Relaxed crystal structures

ScNi3Zn9 (C2/m), relaxed in r2SCAN:
{"group": "C2/m", "cell": {"a": 4.945, "b": 11.972, "c": 6.455, "beta": 111.66}, "sites": [["Sc", "2a", 0, 0, 0], ["Ni", "2c", 0, 0, 0.5], ["Ni", "4e", 0.25, 0.25, 0], ["Zn", "2d", 0, 0.5, 0.5], ["Zn", "8j", 0.1101, 0.3899, 0.2134], ["Zn", "8j", 0.1531, 0.1739, 0.3348]]}

ScZn11Al (C2/m), relaxed in r2SCAN:
{"group": "C2/m", "cell": {"a": 5.177, "b": 12.231, "c": 6.63, "beta": 112.64}, "sites": [["Sc", "2a", 0, 0, 0], ["Zn", "2d", 0, 0.5, 0.5], ["Zn", "4e", 0.25, 0.25, 0], ["Zn", "8j", 0.1044, 0.3918, 0.2135], ["Zn", "8j", 0.1765, 0.1766, 0.3508], ["Al", "2c", 0, 0, 0.5]]}

ScCo3Zn9 (C2/m), relaxed in r2SCAN:
{"group": "C2/m", "cell": {"a": 4.903, "b": 11.918, "c": 6.599, "beta": 111.21}, "sites": [["Sc", "2a", 0, 0, 0], ["Co", "2c", 0, 0, 0.5], ["Co", "4e", 0.25, 0.25, 0], ["Zn", "2d", 0, 0.5, 0.5], ["Zn", "8j", 0.1134, 0.3901, 0.2162], ["Zn", "8j", 0.1539, 0.1728, 0.3346]]}

Sc2AgZn16 (R3m), relaxed in r2SCAN:
{"group": "R3m", "cell": {"a": 8.769, "c": 12.898}, "sites": [["Sc", "3a", 0, 0, 0], ["Sc", "3a", 0, 0, 0.3283], ["Ag", "3a", 0, 0, 0.5668], ["Zn", "3a", 0, 0, 0.7733], ["Zn", "9b", 0.1615, 0.8385, 0.1496], ["Zn", "9b", 0.1677, 0.8323, 0.498], ["Zn", "9b", 0.1724, 0.8276, 0.8459], ["Zn", "18c", 0.0316, 0.3644, 0.3311]]}

HfZn2Ge (P4/mmm), relaxed in r2SCAN:
{"group": "P4/mmm", "cell": {"a": 3.931, "c": 4.152}, "sites": [["Hf", "1a", 0, 0, 0], ["Zn", "2e", 0, 0.5, 0.5], ["Ge", "1c", 0.5, 0.5, 0]]}

ScZn11Al (Imm2), relaxed in r2SCAN:
{"group": "Imm2", "cell": {"a": 8.692, "b": 5.133, "c": 8.653}, "sites": [["Sc", "2a", 0, 0, 0], ["Al", "2a", 0, 0, 0.3545], ["Zn", "2a", 0, 0, 0.6507], ["Zn", "4c", 0.3515, 0, -0.0017], ["Zn", "2b", 0, 0.5, 0.2164], ["Zn", "2b", 0, 0.5, 0.7815], ["Zn", "4c", 0.2901, 0, 0.4984], ["Zn", "8e", 0.2512, 0.2505, 0.2478]]}
